Relaxed structures from a DFT study of PF3 adsorbed on Si-terminated IrSi(011) (axes b < a < c)

They can include metastable forms and reference structures, such as a clean host or a free molecule. Learned potentials proposed many of the starting structures, and made any amorphous part.

A slab (F3Ir48PSi48), relaxed in rev-vdW-DF2 with the first 48 atoms held:
100
Lattice="13.176 0 0 -5.5698 11.9409 0 0 0 22.5" pbc="T T F"
Si 6.923 2.416 6
Si -0.296 2.818 6
Si 2.237 5.401 6
Si 8.194 5.803 6
Si -2.449 8.386 6
Si 3.507 8.788 6
Si 6.04 11.371 6
Si -1.179 11.774 6
Ir 0.398 0.6 6.788
Ir 4.62 2.107 6.788
Ir 8.888 3.585 6.788
Ir -0.066 5.092 6.788
Ir 4.201 6.571 6.788
Ir 8.423 8.078 6.788
Ir -0.485 9.556 6.788
Ir 3.737 11.063 6.788
Ir 6.696 0.194 7.05
Ir 10.963 1.672 7.05
Ir 2.009 3.179 7.05
Ir 6.277 4.657 7.05
Ir -2.677 6.164 7.05
Ir 1.59 7.643 7.05
Ir 5.812 9.15 7.05
Ir -3.096 10.628 7.05
Si 2.703 0.961 7.837
Si 8.66 1.364 7.837
Si 11.193 3.947 7.837
Si 3.973 4.349 7.837
Si 6.506 6.932 7.837
Si -0.713 7.334 7.837
Si 1.82 9.917 7.837
Si 7.777 10.319 7.837
Si 12.434 0.724 8.916
Si 5.215 1.126 8.916
Si 7.747 3.709 8.916
Si 0.528 4.111 8.916
Si 3.061 6.694 8.916
Si 9.018 7.096 8.916
Si -1.625 9.68 8.916
Si 4.331 10.082 8.916
Ir 10.131 0.415 9.704
Ir 1.222 1.894 9.704
Ir 5.444 3.401 9.704
Ir 9.712 4.879 9.704
Ir 0.758 6.386 9.704
Ir 5.025 7.864 9.704
Ir -3.929 9.371 9.704
Ir 0.339 10.849 9.704
Ir 7.529 1.506 9.921
Ir -1.384 2.974 9.903
Ir 2.841 4.493 9.91
Ir 7.113 5.964 9.908
Ir -1.845 7.477 9.912
Ir 2.428 8.951 9.916
Ir 6.642 10.459 9.913
Ir -2.259 11.93 9.911
Si 3.521 2.271 10.73
Si -1.165 5.25 10.731
Si 4.827 5.64 10.743
Si 7.317 8.243 10.744
Si 0.136 8.624 10.747
Si -4.552 11.607 10.742
Si 9.476 2.667 10.793
Si 2.628 11.23 10.75
Si 0.101 2.139 11.868
Si 6.187 2.502 11.875
Si 8.597 5.106 11.888
Si 1.467 5.501 11.877
Si 3.925 8.124 11.882
Si -3.226 8.476 11.878
Si -0.756 11.102 11.877
Si 5.262 11.452 11.873
Ir 6.858 0.297 12.602
Ir 10.957 1.875 12.566
Ir 2.164 3.27 12.564
Ir 6.299 4.838 12.598
Ir -2.517 6.248 12.564
Ir 1.619 7.837 12.604
Ir 5.976 9.248 12.601
Ir -3.071 10.816 12.591
Ir 4.212 1.352 12.785
Ir -0.466 4.335 12.799
Ir 3.695 5.878 12.801
Ir 8.014 7.316 12.795
Ir -0.992 8.859 12.809
Ir 3.318 10.306 12.818
Ir 7.491 11.844 12.797
Ir 8.362 2.899 13.165
Si 9.133 0.627 13.429
Si 1.869 1.065 13.405
Si 4.404 3.635 13.374
Si 10.425 4.057 13.426
Si -0.265 6.624 13.401
Si 5.677 7.037 13.418
Si 8.23 9.602 13.413
Si 0.984 10.023 13.438
P 7.679 3.121 15.253
F 6.255 2.665 15.77
F 7.692 4.561 15.896
F 8.528 2.4 16.38

A slab (F3Ir48PSi48), relaxed in rev-vdW-DF2 with the first 48 atoms held:
100
Lattice="13.176 0 0 -5.5698 11.9409 0 0 0 22.5" pbc="T T F"
Si 6.923 2.416 6
Si -0.296 2.818 6
Si 2.237 5.401 6
Si 8.194 5.803 6
Si -2.449 8.386 6
Si 3.507 8.788 6
Si 6.04 11.371 6
Si -1.179 11.774 6
Ir 0.398 0.6 6.788
Ir 4.62 2.107 6.788
Ir 8.888 3.585 6.788
Ir -0.066 5.092 6.788
Ir 4.201 6.571 6.788
Ir 8.423 8.078 6.788
Ir -0.485 9.556 6.788
Ir 3.737 11.063 6.788
Ir 6.696 0.194 7.05
Ir 10.963 1.672 7.05
Ir 2.009 3.179 7.05
Ir 6.277 4.657 7.05
Ir -2.677 6.164 7.05
Ir 1.59 7.643 7.05
Ir 5.812 9.15 7.05
Ir -3.096 10.628 7.05
Si 2.703 0.961 7.837
Si 8.66 1.364 7.837
Si 11.193 3.947 7.837
Si 3.973 4.349 7.837
Si 6.506 6.932 7.837
Si -0.713 7.334 7.837
Si 1.82 9.917 7.837
Si 7.777 10.319 7.837
Si 12.434 0.724 8.916
Si 5.215 1.126 8.916
Si 7.747 3.709 8.916
Si 0.528 4.111 8.916
Si 3.061 6.694 8.916
Si 9.018 7.096 8.916
Si -1.625 9.68 8.916
Si 4.331 10.082 8.916
Ir 10.131 0.415 9.704
Ir 1.222 1.894 9.704
Ir 5.444 3.401 9.704
Ir 9.712 4.879 9.704
Ir 0.758 6.386 9.704
Ir 5.025 7.864 9.704
Ir -3.929 9.371 9.704
Ir 0.339 10.849 9.704
Ir 7.526 1.508 9.915
Ir -1.378 2.98 9.911
Ir 2.842 4.493 9.915
Ir 7.124 5.972 9.919
Ir 2.43 8.946 9.915
Ir 6.645 10.465 9.916
Ir -2.258 11.937 9.913
Ir -1.849 7.46 10.013
Si 9.512 2.654 10.738
Si -1.16 5.247 10.749
Si 7.316 8.254 10.742
Si 3.514 2.277 10.75
Si 4.827 5.639 10.755
Si 0.165 8.626 10.755
Si 2.63 11.233 10.754
Si -4.549 11.616 10.757
Si 0.135 2.192 11.878
Si 6.155 2.539 11.884
Si 8.657 5.198 11.886
Si 1.487 5.538 11.869
Si 3.943 8.146 11.881
Si -3.209 8.505 11.884
Si -0.749 11.13 11.884
Si 5.276 11.475 11.884
Ir 6.867 0.33 12.608
Ir 11.015 1.864 12.592
Ir 2.171 3.323 12.6
Ir 6.331 4.872 12.604
Ir 1.661 7.868 12.632
Ir 5.984 9.272 12.598
Ir -3.052 10.847 12.607
Ir 4.215 1.386 12.819
Ir 8.41 2.921 12.799
Ir -0.482 4.403 12.832
Ir 3.717 5.897 12.824
Ir 8.001 7.37 12.833
Ir -0.959 8.884 12.798
Ir 3.334 10.337 12.82
Ir 7.515 11.881 12.823
Ir -2.559 6.37 13.056
Si 9.121 0.675 13.411
Si 1.884 1.105 13.419
Si 4.44 3.666 13.418
Si 10.402 4.003 13.399
Si 5.676 7.062 13.434
Si 8.228 9.66 13.405
Si 0.996 10.058 13.428
Si -0.157 6.657 13.456
P -3.065 6.73 15.142
F -3.172 8.19 15.724
F 8.793 6.136 15.768
F -2.065 6.163 16.229

A slab (F3Ir48PSi48), relaxed in rev-vdW-DF2 with the first 48 atoms held:
100
Lattice="13.176 0 0 -5.5698 11.9409 0 0 0 22.5" pbc="T T F"
Si 6.923 2.416 6
Si -0.296 2.818 6
Si 2.237 5.401 6
Si 8.194 5.803 6
Si -2.449 8.386 6
Si 3.507 8.788 6
Si 6.04 11.371 6
Si -1.179 11.774 6
Ir 0.398 0.6 6.788
Ir 4.62 2.107 6.788
Ir 8.888 3.585 6.788
Ir -0.066 5.092 6.788
Ir 4.201 6.571 6.788
Ir 8.423 8.078 6.788
Ir -0.485 9.556 6.788
Ir 3.737 11.063 6.788
Ir 6.696 0.194 7.05
Ir 10.963 1.672 7.05
Ir 2.009 3.179 7.05
Ir 6.277 4.657 7.05
Ir -2.677 6.164 7.05
Ir 1.59 7.643 7.05
Ir 5.812 9.15 7.05
Ir -3.096 10.628 7.05
Si 2.703 0.961 7.837
Si 8.66 1.364 7.837
Si 11.193 3.947 7.837
Si 3.973 4.349 7.837
Si 6.506 6.932 7.837
Si -0.713 7.334 7.837
Si 1.82 9.917 7.837
Si 7.777 10.319 7.837
Si 12.434 0.724 8.916
Si 5.215 1.126 8.916
Si 7.747 3.709 8.916
Si 0.528 4.111 8.916
Si 3.061 6.694 8.916
Si 9.018 7.096 8.916
Si -1.625 9.68 8.916
Si 4.331 10.082 8.916
Ir 10.131 0.415 9.704
Ir 1.222 1.894 9.704
Ir 5.444 3.401 9.704
Ir 9.712 4.879 9.704
Ir 0.758 6.386 9.704
Ir 5.025 7.864 9.704
Ir -3.929 9.371 9.704
Ir 0.339 10.849 9.704
Ir 7.528 1.507 9.912
Ir -1.375 2.981 9.916
Ir 2.84 4.489 9.913
Ir 7.114 5.96 9.912
Ir -1.844 7.477 9.922
Ir 2.42 8.945 9.903
Ir 6.644 10.463 9.91
Ir -2.26 11.935 9.908
Si 3.514 2.273 10.745
Si 9.509 2.654 10.749
Si 4.822 5.637 10.743
Si 7.324 8.242 10.731
Si 2.638 11.221 10.733
Si -4.546 11.611 10.744
Si -1.175 5.26 10.751
Si 0.104 8.639 10.794
Si 0.125 2.158 11.882
Si 6.15 2.511 11.879
Si 8.619 5.136 11.878
Si 1.463 5.486 11.873
Si 3.908 8.114 11.869
Si -3.184 8.478 11.876
Si -0.774 11.081 11.889
Si 5.273 11.476 11.878
Ir 6.858 0.282 12.567
Ir 10.995 1.871 12.606
Ir 2.176 3.282 12.603
Ir 6.305 4.851 12.594
Ir -2.512 6.272 12.604
Ir 1.587 7.85 12.568
Ir 5.971 9.246 12.567
Ir -3.07 10.813 12.602
Ir 4.214 1.35 12.797
Ir 8.384 2.894 12.812
Ir -0.482 4.34 12.82
Ir 3.691 5.878 12.8
Ir 8.018 7.327 12.787
Ir 3.34 10.31 12.802
Ir 7.5 11.854 12.804
Ir -1.008 8.874 13.167
Si 9.111 0.658 13.402
Si 1.876 1.071 13.419
Si 4.429 3.636 13.414
Si 10.36 4.057 13.439
Si -0.237 6.602 13.428
Si 5.675 7.04 13.406
Si 8.21 9.61 13.376
Si 1.054 10.032 13.428
P -1.69 9.086 15.257
F -3.111 8.618 15.77
F -1.687 10.524 15.906
F -0.837 8.366 16.381
